Relaxed structures from a DFT study of gaseous InEt2Cl; name: chlorodiethylindium

They can include metastable forms and fragments. An ion may have rearranged or come apart. Learned potentials proposed many of the starting structures.

The neutral form of InEt2Cl (4 C, 1 Cl, 10 H and 1 In atoms, singlet), relaxed in ωB97X-D3(BJ):
16
pbc="F F F"
In -0.01 -0.019 -0.012
C -1.246 -0.551 2.759
C -0.922 -1.279 1.452
H -0.341 -0.13 3.225
H -1.716 -1.228 3.493
H -1.932 0.293 2.595
H -1.831 -1.71 0.999
H -0.243 -2.131 1.626
C 1.331 1.239 -2.482
C 0.77 -0.101 -1.998
H 0.562 2.027 -2.473
H 2.148 1.594 -1.836
H 1.724 1.164 -3.51
H 1.542 -0.889 -2.021
H -0.039 -0.457 -2.658
Cl 0.202 2.178 0.839

The cation of InEt2Cl (4 C, 1 Cl, 10 H and 1 In atoms, charge +1, doublet), relaxed in ωB97X-D3(BJ):
16
pbc="F F F"
In -0.361 -0.015 1.407
C 1.867 -1.439 -0.178
C 1.274 -1.357 1.222
H 2.291 -0.479 -0.509
H 1.134 -1.776 -0.926
H 2.689 -2.172 -0.178
H 1.994 -1.004 1.976
H 0.864 -2.319 1.572
C -1.795 1.829 -0.894
C -0.859 0.677 -0.901
H -2.773 1.588 -0.455
H -1.975 2.102 -1.956
H -1.376 2.724 -0.409
H -1.244 -0.317 -1.179
H 0.196 0.845 -1.164
Cl -1.925 1.112 2.573

The anion of InEt2Cl (4 C, 1 Cl, 10 H and 1 In atoms, charge -1, doublet), relaxed in ωB97X-D3(BJ):
16
pbc="F F F"
In -0.98 0.883 0.208
C -0.064 -1.568 1.891
C -1.358 -0.802 1.597
H 0.362 -2.008 0.971
H -0.197 -2.4 2.614
H 0.706 -0.894 2.303
H -1.787 -0.394 2.529
H -2.122 -1.47 1.16
C 0.861 1.476 -2.288
C 0.193 0.298 -1.578
H 0.11 2.179 -2.69
H 1.487 2.052 -1.585
H 1.508 1.172 -3.136
H 0.959 -0.409 -1.208
H -0.454 -0.268 -2.274
Cl 0.777 2.154 1.484
